Relaxed surfaces of LiCu2PSe4 (Pmn21)

Miller indices refer to the conventional cell with roughly a = 7.8 Å, b = 6.7 Å, c = 6.5 Å. A slab's termination, or an adsorbate's site, needn't be the most stable one. Unless it was free, the lattice is the bulk crystal's, which may come from another functional.

A (110) slab (12 Cu, 6 Li, 6 P and 24 Se atoms), relaxed in r2SCAN+rVV10:
48
Lattice="6.3783 0 0 0 10.3376 0 0 0 28.3553" pbc="T T F"
Se 2.615 9.833 6.974
Se 5.506 7.012 7.529
Li 0.303 9.193 7.71
Cu 3.355 7.846 7.964
Se 2.49 2.839 8.302
Se 5.485 0.83 8.626
P 3.202 0.76 8.691
Cu 0.286 2.785 9.007
Se 2.191 6.303 9.254
P 6.322 6.465 9.506
Cu 3.121 4.262 10.112
Se 5.511 4.454 10.103
Cu 0.086 10.239 10.589
Se 2.464 10.295 10.667
Li 3.148 7.785 11.099
Se 5.708 7.964 11.069
Se 2.462 3.557 12.269
Li 6.326 3.585 12.352
Se 5.61 1.127 12.492
Cu 3.244 1.317 12.484
Cu 0.011 7.166 13.2
Se 2.383 7.016 13.453
P 3.174 4.967 13.88
Se 5.41 5.156 14.032
Se 2.221 0.188 14.323
P 6.363 0.378 14.476
Se 5.572 8.666 14.902
Cu 3.2 8.516 15.155
Cu 0.055 4.027 15.871
Se 2.421 4.217 15.864
Li 3.137 1.76 16.003
Se 5.651 1.787 16.086
Se 2.519 7.718 17.286
Li 6.337 7.897 17.256
Se 5.653 5.387 17.689
Cu 3.275 5.443 17.766
Cu 6.31 1.082 18.243
Se 2.322 0.89 18.252
P 3.133 9.217 18.849
Se 5.38 9.379 19.101
Cu 3.475 2.559 19.348
Se 2.296 4.514 19.729
P 0.013 4.584 19.664
Se 5.679 2.506 20.054
Cu 0.166 7.836 20.392
Li 3.492 6.489 20.646
Se 2.317 8.67 20.827
Se 5.804 5.849 21.381

A (101) slab (24 Cu, 12 Li, 12 P and 48 Se atoms), relaxed in r2SCAN+rVV10 with the first 40 atoms held:
96
Lattice="10.2018 0 0 0 13.1868 0 0 0 29.0739" pbc="T T F"
Se 1.69 1.348 11.35
Se 6.791 5.245 11.35
Se 1.69 7.942 11.35
Se 6.791 11.838 11.35
Li 6.232 0.987 12.048
Li 1.131 5.607 12.048
Li 6.232 7.58 12.048
Li 1.131 12.2 12.048
Se 8.363 2.229 12.826
Se 3.262 4.364 12.826
Se 8.363 8.823 12.826
Se 3.262 10.957 12.826
Cu 2.653 2.108 13.391
Cu 7.754 4.485 13.391
Cu 2.653 8.701 13.391
Cu 7.754 11.079 13.391
Se 4.641 0.951 14.034
Se 9.742 5.642 14.034
Se 4.641 7.545 14.034
Se 9.742 12.235 14.034
P 9.31 1.185 14.573
P 4.209 5.409 14.573
P 9.31 7.778 14.573
P 4.209 12.002 14.573
Se 1.019 2.229 15.116
Se 6.12 4.364 15.116
Se 1.019 8.823 15.116
Se 6.12 10.957 15.116
Cu 5.703 2.108 15.833
Cu 0.602 4.485 15.833
Cu 5.703 8.701 15.833
Cu 0.602 11.079 15.833
Se 7.904 1.348 16.328
Se 2.803 5.245 16.328
Se 7.904 7.942 16.328
Se 2.803 11.838 16.328
Li 2.244 0.987 17.026
Li 7.345 5.607 17.026
Li 2.244 7.58 17.026
Li 7.345 12.2 17.026
Se 2.308 2.427 7.836
Se 7.56 4.187 7.849
Se 2.459 9 7.849
Se 7.409 10.76 7.836
Li 9.945 2.946 8.109
Li 4.844 10.24 8.109
Se 8.654 0.755 8.908
Se 3.726 5.843 8.879
Se 8.827 7.344 8.879
Se 3.554 12.432 8.908
Cu 6.887 2.221 8.995
Cu 1.786 10.966 8.995
Cu 1.928 4.439 9.085
Cu 7.029 8.747 9.085
P 3.088 1.348 9.583
P 8.246 5.312 9.607
P 3.145 7.875 9.607
P 8.189 11.839 9.583
Se 4.97 2.347 10.307
Se 10.133 4.244 10.346
Se 5.032 8.943 10.346
Se 10.071 10.839 10.307
Cu 9.603 1.914 10.78
Cu 4.501 4.652 10.778
Cu 9.602 8.535 10.778
Cu 4.502 11.272 10.78
Se 4.433 2.254 17.812
Se 9.5 4.361 17.818
Se 4.399 8.826 17.818
Se 9.534 10.933 17.812
Cu 8.808 2.122 18.381
Cu 3.651 4.418 18.378
Cu 8.752 8.769 18.378
Cu 3.708 11.065 18.381
Se 0.565 0.834 18.962
Se 5.69 5.599 18.987
Se 0.589 7.588 18.987
Se 5.666 12.353 18.962
P 5.382 1.315 19.633
P 0.254 5.384 19.585
P 5.355 7.803 19.585
P 0.281 11.872 19.633
Cu 2.17 1.808 20.23
Se 2.088 4.218 20.153
Cu 7.279 4.413 20.165
Cu 2.178 8.774 20.165
Se 7.189 8.968 20.153
Cu 7.27 11.379 20.23
Se 7.379 2.092 20.251
Se 2.278 11.095 20.251
Li 4.135 5.327 21.061
Li 9.236 7.859 21.061
Se 9.126 5.34 21.344
Se 4.025 7.847 21.344
Se 4.133 1.634 21.402
Se 9.234 11.553 21.402

A (120) slab (16 Cu, 8 Li, 8 P and 32 Se atoms), relaxed in r2SCAN+rVV10:
64
Lattice="6.3783 0 0 0 17.2351 0 0 0 27.2754" pbc="T T F"
Se 5.525 4.258 7.016
Se 2.635 7.089 7.326
Cu 3.368 4.894 7.69
Li 0.345 6.242 7.916
Se 2.207 2.974 8.305
Se 5.598 0.952 8.51
P 6.313 3.036 8.681
Cu 3.403 1.22 9.219
P 3.215 7.796 9.334
Se 5.499 7.891 9.341
Se 2.5 9.9 9.559
Se 5.62 14.335 10.048
Cu 0.284 9.705 10.204
Li 6.223 16.776 10.537
Li 3.142 3.916 10.571
Se 5.728 4.022 10.642
Se 2.415 16.855 10.622
Cu 3.446 14.757 10.733
Cu 0.078 6.332 10.878
Se 2.464 6.424 10.965
Se 2.218 12.958 11.529
Cu 3.111 10.731 11.708
Se 5.502 11.064 11.662
P 6.359 13.154 11.765
Cu 0.025 2.711 12.502
P 3.179 0.463 12.57
Se 5.424 0.544 12.665
Se 2.403 2.552 12.714
Se 5.622 7.038 13.036
Cu 3.249 7.194 13.092
Se 2.473 9.408 13.543
Li 6.297 9.549 13.567
Li 3.108 13.886 13.708
Se 5.662 14.027 13.733
Cu 0.06 16.242 14.184
Se 2.433 16.397 14.239
Se 5.593 3.648 14.561
Se 2.235 5.657 14.61
P 6.369 5.738 14.706
Cu 3.215 3.49 14.773
P 3.169 10.281 15.511
Se 2.313 12.372 15.613
Cu 6.3 12.704 15.567
Se 5.407 10.477 15.747
Se 5.653 17.012 16.31
Cu 3.267 17.103 16.397
Cu 0.257 8.678 16.542
Se 2.539 2.179 16.634
Li 6.332 2.284 16.704
Se 5.604 6.58 16.653
Li 3.034 6.659 16.738
Cu 3.473 13.731 17.072
Se 2.431 9.101 17.227
Se 5.689 13.536 17.716
Se 2.31 15.545 17.935
P 0.026 15.639 17.941
Cu 0.214 4.981 18.056
P 3.124 3.165 18.594
Se 2.409 5.248 18.765
Se 5.396 3.227 18.971
Li 3.534 17.193 19.36
Cu 0.179 1.306 19.585
Se 5.824 16.346 19.949
Se 2.336 1.942 20.259

A (010) slab (8 Cu, 4 Li, 4 P and 16 Se atoms), relaxed in r2SCAN+rVV10:
32
Lattice="6.3783 0 0 0 7.962 0 0 0 25.1921" pbc="T T F"
Se 5.641 2.16 6.998
Se 5.641 5.802 6.998
Se 2.255 3.981 7.679
Cu 3.466 2.009 7.781
Cu 3.466 5.953 7.781
P 6.367 3.981 8.035
Li 6.228 0 8.296
Se 2.439 0 8.411
Li 3.125 3.981 10.134
Se 5.71 3.981 10.208
P 3.18 0 10.536
Se 5.428 0 10.668
Cu 0.04 2.043 11.395
Cu 0.04 5.919 11.395
Se 2.416 1.853 11.532
Se 2.416 6.109 11.532
Se 5.605 2.128 13.66
Se 5.605 5.834 13.66
Cu 3.229 1.938 13.797
Cu 3.229 6.024 13.797
Se 2.239 3.981 14.524
P 6.369 3.981 14.657
Se 2.52 0 14.984
Li 6.314 0 15.058
Se 5.629 3.981 16.781
Li 3.039 3.981 16.896
P 3.178 0 17.157
Cu 0.276 1.972 17.411
Cu 0.276 5.99 17.411
Se 5.445 0 17.513
Se 2.452 1.821 18.194
Se 2.452 6.141 18.194

A (011) slab (24 Cu, 12 Li, 12 P and 48 Se atoms), relaxed in r2SCAN+rVV10 with the first 36 atoms held:
96
Lattice="9.1736 0 0 0 15.9241 0 0 0 27.8929" pbc="T T F"
Cu 3.271 2.027 11.654
Cu 3.271 5.935 11.654
Cu 3.271 9.989 11.654
Cu 3.271 13.897 11.654
Se 1.078 2.15 12.633
Se 1.078 5.812 12.633
Se 1.078 10.112 12.633
Se 1.078 13.774 12.633
Li 6.227 3.981 13.098
Li 6.227 11.943 13.098
P 6.117 0 13.269
P 6.117 7.962 13.269
Se 4.83 1.831 13.441
Se 4.83 6.131 13.441
Se 4.83 9.793 13.441
Se 4.83 14.093 13.441
P 0.864 3.981 13.914
P 0.864 11.943 13.914
Li 0.689 0 14.018
Li 0.689 7.962 14.018
Se 8.022 3.981 14.902
Se 8.022 11.943 14.902
Se 7.563 0 14.999
Se 7.563 7.962 14.999
Se 2.545 3.981 15.416
Se 2.545 11.943 15.416
Cu 3.779 1.954 15.599
Cu 3.779 6.008 15.599
Cu 3.779 9.916 15.599
Cu 3.779 13.97 15.599
Se 2.433 0 15.871
Se 2.433 7.962 15.871
Cu 7.705 2.027 16.239
Cu 7.705 5.935 16.239
Cu 7.705 9.989 16.239
Cu 7.705 13.897 16.239
Se 5.617 2.228 7.961
Se 5.508 5.808 8.02
Se 5.617 10.19 7.961
Se 5.508 13.77 8.02
Cu 7.682 6.201 8.435
Cu 7.682 14.163 8.435
P 1.812 0.007 8.61
Li 1.798 3.608 8.602
P 1.812 7.969 8.61
Li 1.798 11.57 8.602
Se 0.246 1.578 8.743
Se 0.246 9.54 8.743
Se 0.697 5.975 8.875
Se 0.697 13.937 8.875
P 5.541 3.923 9.247
P 5.541 11.885 9.247
Li 5.398 0.115 9.434
Li 5.398 8.077 9.434
Se 3.569 3.981 10.387
Se 3.569 11.943 10.387
Se 3.109 0.008 10.5
Se 3.109 7.97 10.5
Se 7.23 3.958 10.819
Se 7.23 11.92 10.819
Cu 8.559 1.979 10.94
Cu 8.534 5.952 10.918
Cu 8.559 9.941 10.94
Cu 8.534 13.914 10.918
Se 7.22 7.952 11.28
Se 7.22 15.914 11.28
Se 5.504 2.146 17.225
Se 5.525 5.84 17.192
Se 5.504 10.108 17.225
Se 5.525 13.802 17.192
Li 1.708 3.994 17.849
Li 1.708 11.956 17.849
P 1.392 7.931 17.856
P 1.392 15.893 17.856
Se 0.135 1.858 18.004
Se 0.103 6.077 18.001
Se 0.135 9.82 18.004
Se 0.103 14.039 18.001
P 5.425 4.012 18.501
P 5.425 11.974 18.501
Li 5.12 7.909 18.753
Li 5.12 15.872 18.753
Cu 7.688 1.353 19.595
Cu 7.686 6.642 19.611
Se 2.696 7.753 19.631
Cu 7.688 9.315 19.595
Cu 7.686 14.604 19.611
Se 2.696 15.715 19.631
Cu 3.223 1.962 19.696
Se 3.544 4.174 19.676
Cu 3.223 9.924 19.696
Se 3.544 12.136 19.676
Se 7.212 3.987 19.797
Se 7.212 11.949 19.797
Se 6.397 0.028 20.884
Se 6.397 7.99 20.884

A (111) slab (12 Cu, 6 Li, 6 P and 24 Se atoms), relaxed in r2SCAN+rVV10 with the first 20 atoms held:
48
Lattice="9.1736 0 0 4.4347 9.1875 0 0 0 27.375" pbc="T T F"
Se 4.344 2.227 11.584
Cu 9.829 7.058 11.566
Se 6.045 9.051 12.02
Cu 5.903 6.675 12.083
Li 2.946 4.262 12.359
Se 11.175 8.615 12.777
Se 8.095 6.081 12.87
P 8.31 3.855 13.067
Cu 5.394 1.256 13.516
Se 4.344 5.954 13.729
Se 10.325 3.361 13.923
Cu 1.468 1.001 14.107
Se 6.629 3.105 14.368
P 12.23 7.626 14.494
Se 3.661 0.619 15.016
Li 8.484 7.253 15.143
Cu 5.394 4.77 15.539
Se 13.517 9.127 15.557
Se 10.784 6.763 15.993
Cu 10.642 4.387 16.056
Se 3.418 5.113 7.106
Li 4.404 2.923 7.765
Se 6.859 2.19 7.975
Cu 9.008 1.482 8.555
Se 2.175 1.703 8.695
Se 12.606 8.303 8.816
Cu 6.079 0.243 8.947
P 3.635 6.002 9.031
Se 8.732 8.19 9.729
Cu 10.111 3.348 9.866
Cu 5.961 3.068 10.009
Se 5.613 5.517 9.979
Se 11.051 5.396 10.4
P 3.084 0.676 10.528
Li 8.469 0.206 11.108
Se 8.139 2.857 11.061
Li 7.678 2.03 16.445
Se 6.839 6.22 16.705
Se 3.668 3.877 16.882
P 3.818 1.681 17.015
Cu 6.011 8.313 17.019
Se 9.141 3.64 17.748
Cu 10.18 8.138 17.724
Se 5.753 1.254 18.065
Se 2.114 1.017 18.274
P 7.851 5.268 18.549
Se 9.282 6.772 19.41
Li 8.362 9.05 19.511

A (103) slab (24 Cu, 12 Li, 12 P and 48 Se atoms), relaxed in r2SCAN+rVV10 with the first 36 atoms held:
96
Lattice="6.5934 0 0 0 24.723 0 0 0 26.1803" pbc="T T F"
Cu 2.108 5.716 10.894
Cu 4.485 18.078 10.894
Se 4.364 9.964 11.178
Se 2.229 22.326 11.178
Li 5.607 7.7 11.324
Li 0.987 20.061 11.324
Se 0.951 11.712 11.729
Se 5.642 24.074 11.729
Cu 2.108 9.634 11.94
Cu 4.485 21.995 11.94
Se 2.229 1.141 12.123
Se 4.364 13.502 12.123
P 5.409 11.534 12.396
P 1.185 23.896 12.396
Se 5.245 3.262 12.514
Se 1.348 15.623 12.514
Cu 4.485 1.047 12.948
Cu 2.108 13.409 12.948
Se 2.229 5.295 13.232
Se 4.364 17.657 13.232
Li 0.987 3.031 13.378
Li 5.607 15.392 13.378
Se 5.642 7.043 13.783
Se 0.951 19.405 13.783
Cu 4.485 4.965 13.994
Cu 2.108 17.326 13.994
Se 2.229 8.833 14.177
Se 4.364 21.195 14.177
P 1.185 6.865 14.45
P 5.409 19.227 14.45
Se 5.245 10.954 14.568
Se 1.348 23.316 14.568
Cu 4.485 8.74 15.002
Cu 2.108 21.101 15.002
Se 4.364 0.626 15.286
Se 2.229 12.987 15.286
Se 2.232 7.191 7.081
Se 4.361 19.552 7.081
Se 5.74 8.948 7.576
Se 0.853 21.309 7.576
Se 1.397 0.378 8.002
Se 2.267 10.713 8.037
Se 5.196 12.739 8.002
Se 4.327 23.075 8.037
Cu 4.335 7.231 8.198
Cu 2.258 19.592 8.198
P 1.296 8.767 8.304
P 5.297 21.128 8.304
Li 0.383 5.984 8.393
Li 6.211 18.346 8.393
Cu 4.536 10.703 8.871
Cu 2.058 23.064 8.871
Se 4.381 2.312 9.018
Se 2.212 14.673 9.018
Li 5.831 0.111 9.243
Li 0.763 12.472 9.243
Se 0.988 3.901 9.7
Se 5.605 16.263 9.7
Cu 2.168 1.625 9.763
Cu 4.425 13.987 9.763
Se 4.407 5.796 10.089
Se 2.187 18.157 10.089
P 5.41 3.75 10.313
P 1.183 16.111 10.313
Se 1.335 7.949 10.461
Se 5.258 20.311 10.461
Li 0.972 10.694 15.61
Li 5.621 23.055 15.61
Se 0.986 2.197 15.774
Se 5.607 14.558 15.774
Cu 2.202 0.142 16.195
Se 4.508 4.192 16.241
Cu 4.392 12.504 16.195
Se 2.086 16.554 16.241
Cu 2.198 4.058 16.305
Cu 4.395 16.42 16.305
P 5.45 2.139 16.566
Se 1.392 6.252 16.627
P 1.144 14.5 16.566
Se 5.201 18.613 16.627
Se 4.625 8.322 17.349
Se 1.968 20.683 17.349
Li 5.637 6.061 17.49
Cu 2.321 8.243 17.483
Li 0.957 18.422 17.49
Cu 4.272 20.604 17.483
Se 1.077 10.055 18.097
Se 5.516 22.417 18.097
Se 4.648 11.891 18.448
Cu 2.331 11.995 18.411
Se 1.946 24.252 18.448
Cu 4.262 24.357 18.411
Se 5.325 1.7 18.675
Se 1.268 14.062 18.675
P 5.468 9.827 18.886
P 1.125 22.189 18.886

A (212) slab (20 Cu, 10 Li, 10 P and 40 Se atoms), relaxed in r2SCAN+rVV10 with the first 36 atoms held:
80
Lattice="10.2018 0 0 -3.9878 14.0951 0 0 0 27.9483" pbc="T T F"
Li 1.131 13.164 11.564
Cu 6.641 2.438 11.727
P 8.197 5.944 11.668
Cu -0.511 9.47 11.684
Se 1.69 8.934 12.415
Se -0.094 5.158 12.545
Se 8.629 1.584 12.738
Se 3.262 12.276 12.731
P 3.096 1.992 13.16
Cu 4.589 5.525 13.173
Li 6.232 8.842 13.196
Cu -2.448 12.589 13.216
Se 5.007 3.161 13.299
Se 6.791 6.411 13.367
Se -0.46 13.899 13.41
Se -1.839 10.279 13.485
Li 1.131 6.996 13.893
Cu -0.511 3.301 14.013
P 4.209 13.871 13.997
Cu 2.653 10.365 14.056
Se 1.69 2.765 14.744
Se 6.12 13.085 14.873
Se 3.262 6.108 15.06
Se 4.641 9.51 15.066
Li 6.232 2.673 15.524
Cu 7.754 6.421 15.545
P -0.892 9.919 15.488
Cu 0.602 13.452 15.502
Se 1.019 11.088 15.627
Se 6.791 0.242 15.696
Se -0.46 7.73 15.738
Se 8.363 4.111 15.814
Li 1.131 0.827 16.221
P 4.209 7.702 16.325
Cu 5.703 11.228 16.341
Cu 2.653 4.197 16.384
Se -1.514 13.854 7.92
Se -2.926 10.591 8.009
Se 8.877 1.55 8.22
Cu 1.159 1.674 8.382
P 7.104 0.136 8.546
Se 0.978 4.02 8.457
Se 2.26 8.471 8.807
Se 3.7 12.109 8.76
Li 0.501 6.543 9.014
Cu 1.813 10.792 9.139
Cu 9.068 3.679 9.291
P -2.051 12.104 9.267
Cu 3.405 1.116 9.592
Cu 6.942 8.992 9.694
Se 5.708 1.02 10.083
Se -1.459 7.698 10.333
Se -0.144 11.395 10.301
Se 7.186 4.417 10.394
Li -0.137 0.998 10.708
Cu 1.434 4.629 10.741
P 3.087 8.097 10.811
Cu 4.658 11.643 10.911
Se 3.499 5.926 11.027
Se 5.014 9.284 11.021
Se -3.415 12.706 11.014
Se 2.155 2.344 11.154
Se -2.204 10.808 17.037
Se 6.175 7.042 17.225
Cu 1.036 6.992 17.32
Se 4.623 3.266 17.364
Se -0.794 13.896 17.38
Li 2.886 10.656 17.478
Cu 3.974 13.661 17.644
P -0.812 3.719 17.804
Cu 6.195 4.814 18.005
Se 9.753 1.555 18.128
Se 1.127 4.811 18.087
Se 2.951 8.159 18.077
Li 6.149 9.488 18.292
P 4.423 1.262 18.442
Se 4.87 11.75 18.536
Se 6.195 0.234 19.209
Se 8.076 4.542 19.399
Li 7.814 2.072 19.651

A (013) slab (24 Cu, 12 Li, 12 P and 48 Se atoms), relaxed in r2SCAN+rVV10 with the first 38 atoms held:
96
Lattice="7.962 0 0 0 20.7831 0 0 0 26.0134" pbc="T T F"
Se 2.15 1.891 10.76
Se 5.812 1.891 10.76
Cu 2.027 4.29 10.849
Cu 5.935 4.29 10.849
Se 1.831 11.176 11.117
Se 6.131 11.176 11.117
Li 3.981 12.581 11.425
P 0 12.407 11.531
Se 0 19.217 11.697
Li 0 0.93 11.832
P 3.981 1.133 11.815
Se 3.981 19.671 11.813
Se 3.981 8.254 11.881
Se 0 7.953 12.241
Cu 1.954 9.281 12.591
Cu 6.008 9.281 12.591
Se 2.15 16.398 12.784
Se 5.812 16.398 12.784
Cu 2.027 18.798 12.873
Cu 5.935 18.798 12.873
Se 1.831 4.901 13.14
Se 6.131 4.901 13.14
Li 3.981 6.306 13.449
P 0 6.132 13.554
Se 0 12.941 13.721
Se 3.981 13.396 13.837
P 3.981 15.641 13.839
Se 3.981 1.979 13.905
Li 0 15.438 13.855
Se 0 1.678 14.265
Cu 1.954 3.006 14.614
Cu 6.008 3.006 14.614
Se 2.15 10.123 14.807
Se 5.812 10.123 14.807
Cu 2.027 12.522 14.896
Cu 5.935 12.522 14.896
Se 1.831 19.409 15.164
Se 6.131 19.409 15.164
Se 1.8 2.718 7.018
Se 6.162 2.718 7.018
Se 0 10.637 7.39
Se 3.981 0.159 7.496
P 0 3.762 7.607
P 3.981 13.514 7.906
Se 3.981 11.348 8.017
Li 0 12.95 8.022
Se 0 20.423 8.143
Li 3.981 2.94 8.388
Cu 2.034 0.818 8.565
Cu 5.928 0.818 8.565
Se 2.197 8.098 8.618
Se 5.765 8.098 8.618
Cu 1.825 10.468 8.82
Cu 6.137 10.468 8.82
Se 1.816 17.479 8.987
Se 6.146 17.479 8.987
Li 3.981 19.057 9.221
P 0 18.622 9.491
Se 0 4.655 9.678
Li 0 7.264 9.714
P 3.981 7.461 9.743
Se 3.981 5.188 9.842
Se 3.981 14.478 9.923
Se 0 14.247 10.202
Cu 1.949 15.656 10.508
Cu 6.013 15.656 10.508
P 0 20.631 15.534
Li 3.981 0.089 15.592
Se 0 6.722 15.736
P 3.981 9.435 15.925
Se 3.981 16.597 15.874
Se 3.981 7.129 15.993
Li 0 9.249 16.01
Se 0 16.265 16.315
Cu 2.091 5.852 16.374
Cu 5.871 5.852 16.374
Cu 1.94 17.587 16.81
Cu 6.022 17.587 16.81
Se 2.161 3.603 16.924
Se 5.801 3.603 16.924
Se 1.827 13.306 17.164
Se 6.135 13.306 17.164
Li 3.981 14.674 17.555
Se 0 0.199 17.783
Li 0 2.732 17.828
P 0 14.56 17.832
Se 3.981 10.443 17.876
Cu 1.352 11.134 17.873
Cu 6.61 11.134 17.873
Se 3.981 0.62 18.077
Cu 2.094 19.91 18.114
Cu 5.868 19.91 18.114
P 3.981 2.946 18.195
Se 0 9.419 18.474
Se 2.76 17.885 18.99
Se 5.202 17.885 18.99

A (122) slab (20 Cu, 10 Li, 10 P and 40 Se atoms), relaxed in r2SCAN+rVV10 with the first 29 atoms held:
80
Lattice="9.1736 0 0 4.4347 16.5708 0 0 0 24.938" pbc="T T F"
Se 6.436 9.87 10.562
Se 10.021 13.964 10.732
Cu 5.09 11.823 10.841
Se 8.778 3.383 10.935
Li 3.746 1.464 10.983
Li 7.381 5.544 11.2
Se 6.325 13.822 11.225
Se 3.356 7.432 11.26
Cu 10.338 11.717 11.475
Se 6.045 1.192 11.926
P 3.571 5.318 11.984
Cu 5.09 15.72 11.962
Se 8.778 7.515 12.125
Se 3.356 11.564 12.449
P 7.491 9.322 12.466
Cu 10.338 15.472 12.556
Se 2.001 0.951 12.764
Se 5.586 5.045 12.934
Cu 9.829 2.904 13.043
Se 8.778 11.034 13.138
Li 3.746 9.115 13.186
Se 1.89 4.903 13.428
Li 7.381 13.195 13.403
Se 12.53 15.083 13.463
Cu 5.903 2.798 13.678
Se 6.045 8.844 14.128
Cu 9.829 6.8 14.165
P 3.571 12.969 14.187
Se 8.778 15.166 14.327
Se 2.227 2.486 7.339
Se 4.637 9.466 7.778
P 11.951 10.772 7.997
Se 7.883 12.703 8.039
Cu 4.342 2.135 8.146
Se 6.669 2.236 8.225
Cu 5.917 11.462 8.295
Se 10.218 5.948 8.404
P 8.509 7.29 8.552
Cu 1.397 0.888 8.768
Se 3.85 12.583 8.869
Li 11.624 14.682 8.917
Se 7.902 16.278 8.912
Se 6.501 6.302 8.969
Cu 1.16 3.569 9.133
Cu 5.552 4.14 9.125
Li 8.464 10.432 9.062
Cu 5.049 8.051 9.695
P 7.975 14.167 9.736
Se 10.788 9.991 9.852
Se 13.247 16.464 9.901
Se 3.452 3.937 10.201
Cu 10.268 7.59 10.178
P 7.476 1.679 10.259
Se 8.12 2.624 14.632
P 3.054 0.413 14.69
Cu 5.898 6.55 14.779
Se 11.197 8.619 14.952
Se 5.549 12.579 15.215
Se 4.34 2.154 15.329
Cu 9.82 10.485 15.284
Li 8.529 0.14 15.483
Se 11.063 12.558 15.632
Li 2.844 4.265 15.718
Se 8.096 6.19 15.694
Cu 6.12 10.259 16.029
P 8.282 4.043 16.395
Cu 6.657 14.289 16.395
Se 6.168 16.563 16.4
Se 4.322 6.18 16.5
Cu 9.716 14.455 16.504
Cu 6.115 1.457 16.76
P 3.058 7.958 16.924
Se 8.195 10.793 16.957
Li 3.793 11.797 17.091
Se 11.312 15.959 17.167
Li 10.129 6.459 17.337
Se 10.183 3.897 17.449
Se 6.54 3.607 17.642
Se 4.522 9.509 17.632
Se 8.166 13.103 17.661

A (012) slab (16 Cu, 8 Li, 8 P and 32 Se atoms), relaxed in r2SCAN+rVV10 with the first 22 atoms held:
64
Lattice="7.962 0 0 0 14.6483 0 0 0 25.5716" pbc="T T F"
Cu 2.027 12.78 11.111
Cu 5.935 12.78 11.111
Se 2.15 10.392 11.354
Se 5.812 10.392 11.354
Se 3.981 2.201 11.585
Se 0 1.952 11.983
Cu 1.954 3.316 12.146
Cu 6.008 3.316 12.146
Li 0 9.588 12.548
P 3.981 9.787 12.504
Se 0 7.097 12.76
Se 3.981 7.563 12.812
Se 1.831 13.702 13.296
Se 6.131 13.702 13.296
Li 3.981 0.488 13.407
P 0 0.33 13.535
Cu 2.027 6.845 13.982
Cu 5.935 6.845 13.982
Se 2.15 4.456 14.225
Se 5.812 4.456 14.225
Se 3.981 10.913 14.456
Se 0 10.665 14.854
Se 3.981 5.744 7.345
Se 1.799 10.688 7.571
Se 6.163 10.688 7.571
P 0 11.923 7.881
Li 3.981 12.025 7.959
Se 2.195 1.822 8.381
Se 5.767 1.822 8.381
Cu 2.705 4.154 8.44
Cu 5.257 4.154 8.44
Se 3.981 8.025 8.401
Se 0 7.758 9.038
Cu 2.015 9.024 9.319
Cu 5.947 9.024 9.319
P 3.981 1.224 9.542
Li 0 0.941 9.584
Se 0 13.008 9.888
Se 3.981 13.623 9.934
Li 3.981 6.547 10.446
Se 1.845 5.024 10.511
Se 6.117 5.024 10.511
P 0 6.264 10.671
Cu 1.985 12.11 15.126
Cu 5.977 12.11 15.126
P 3.981 3.979 15.412
Li 0 3.855 15.536
Se 0 1.332 15.583
Se 3.981 1.713 15.704
Se 1.862 7.761 16.167
Se 6.1 7.761 16.167
Cu 2.076 0.624 16.31
Cu 5.886 0.624 16.31
Li 3.981 9.258 16.415
P 0 9.03 16.481
Cu 1.372 5.725 17.205
Cu 6.59 5.725 17.205
Li 0 11.844 17.207
P 3.981 11.937 17.213
Se 3.981 5.123 17.28
Se 2.156 13.207 17.319
Se 5.806 13.207 17.319
Se 0 4.107 17.993
Se 0 9.779 18.474

A (012) slab (16 Cu, 8 Li, 8 P and 32 Se atoms), relaxed in r2SCAN+rVV10 with the first 22 atoms held:
64
Lattice="7.962 0 0 0 14.6483 0 0 0 25.5716" pbc="T T F"
Cu 2.027 12.78 11.111
Cu 5.935 12.78 11.111
Se 2.15 10.392 11.354
Se 5.812 10.392 11.354
Se 3.981 2.201 11.585
Se 0 1.952 11.983
Cu 1.954 3.316 12.146
Cu 6.008 3.316 12.146
Li 0 9.588 12.548
P 3.981 9.787 12.504
Se 0 7.097 12.76
Se 3.981 7.563 12.812
Se 1.831 13.702 13.296
Se 6.131 13.702 13.296
Li 3.981 0.488 13.407
P 0 0.33 13.535
Cu 2.027 6.845 13.982
Cu 5.935 6.845 13.982
Se 2.15 4.456 14.225
Se 5.812 4.456 14.225
Se 3.981 10.913 14.456
Se 0 10.665 14.854
Se 3.981 5.75 7.351
Se 1.797 10.695 7.572
Se 6.165 10.695 7.572
P 0 11.94 7.871
Li 3.981 12.028 7.946
Se 2.195 1.818 8.38
Se 5.767 1.818 8.38
Cu 2.706 4.147 8.434
Cu 5.256 4.147 8.434
Se 3.981 7.988 8.477
Se 0 7.75 9.026
Cu 2.002 9.029 9.318
Cu 5.96 9.029 9.318
P 3.981 1.221 9.542
Li 0 0.938 9.584
Se 0 13.016 9.89
Se 3.981 13.621 9.933
Se 1.84 5.016 10.504
Se 6.122 5.016 10.504
Li 3.981 6.513 10.495
P 0 6.262 10.67
Cu 1.979 12.111 15.131
Cu 5.983 12.111 15.131
P 3.981 3.971 15.408
Li 0 3.839 15.531
Se 0 1.32 15.583
Se 3.981 1.709 15.716
Se 1.865 7.767 16.163
Se 6.097 7.767 16.163
Cu 2.08 0.597 16.29
Cu 5.882 0.597 16.29
Li 3.981 9.282 16.433
P 0 9.033 16.481
Cu 1.363 5.735 17.201
Cu 6.599 5.735 17.201
Li 0 11.842 17.219
P 3.981 11.92 17.242
Se 3.981 5.129 17.268
Se 2.155 13.196 17.329
Se 5.808 13.196 17.329
Se 0 4.11 17.993
Se 0 9.768 18.478
